Relaxed crystal structures

CaYPt2 (Fm-3m), relaxed in r2SCAN:
{"group": "Fm-3m", "cell": {"a": 6.929}, "sites": [["Ca", "4a", 0, 0, 0], ["Y", "4b", 0.5, 0.5, 0.5], ["Pt", "8c", 0.25, 0.25, 0.25]]}

Sr3Y5Pt8 (Pm-3m), relaxed in r2SCAN:
{"group": "Pm-3m", "cell": {"a": 7.076}, "sites": [["Y", "1a", 0, 0, 0], ["Y", "1b", 0.5, 0.5, 0.5], ["Y", "3c", 0, 0.5, 0.5], ["Sr", "3d", 0.5, 0, 0], ["Pt", "8g", 0.2603, 0.2603, 0.2603]]}

LaPt (Pm-3m), relaxed in r2SCAN:
{"group": "Pm-3m", "cell": {"a": 3.654}, "sites": [["La", "1a", 0, 0, 0], ["Pt", "1b", 0.5, 0.5, 0.5]]}

Y2RhPt (Fm-3m), relaxed in r2SCAN:
{"group": "Fm-3m", "cell": {"a": 6.899}, "sites": [["Rh", "4a", 0, 0, 0], ["Pt", "4b", 0.5, 0.5, 0.5], ["Y", "8c", 0.25, 0.25, 0.25]]}

La2RuPt (Pm-3m), relaxed in r2SCAN:
{"group": "Pm-3m", "cell": {"a": 7.205}, "sites": [["Ru", "1a", 0, 0, 0], ["Pt", "1b", 0.5, 0.5, 0.5], ["Pt", "3c", 0, 0.5, 0.5], ["Ru", "3d", 0.5, 0, 0], ["La", "8g", 0.2468, 0.2468, 0.2468]]}

CaLuPt2 (Pm-3m), relaxed in r2SCAN:
{"group": "Pm-3m", "cell": {"a": 6.875}, "sites": [["Ca", "1a", 0, 0, 0], ["Lu", "1b", 0.5, 0.5, 0.5], ["Lu", "3c", 0, 0.5, 0.5], ["Ca", "3d", 0.5, 0, 0], ["Pt", "8g", 0.2624, 0.2624, 0.2624]]}

SrLuPt2 (Pm-3m), relaxed in r2SCAN:
{"group": "Pm-3m", "cell": {"a": 7.072}, "sites": [["Sr", "1a", 0, 0, 0], ["Lu", "1b", 0.5, 0.5, 0.5], ["Lu", "3c", 0, 0.5, 0.5], ["Sr", "3d", 0.5, 0, 0], ["Pt", "8g", 0.2731, 0.2731, 0.2731]]}

La2RhPt (Pm-3m), relaxed in r2SCAN:
{"group": "Pm-3m", "cell": {"a": 7.232}, "sites": [["Rh", "1a", 0, 0, 0], ["Pt", "1b", 0.5, 0.5, 0.5], ["Pt", "3c", 0, 0.5, 0.5], ["Rh", "3d", 0.5, 0, 0], ["La", "8g", 0.247, 0.247, 0.247]]}
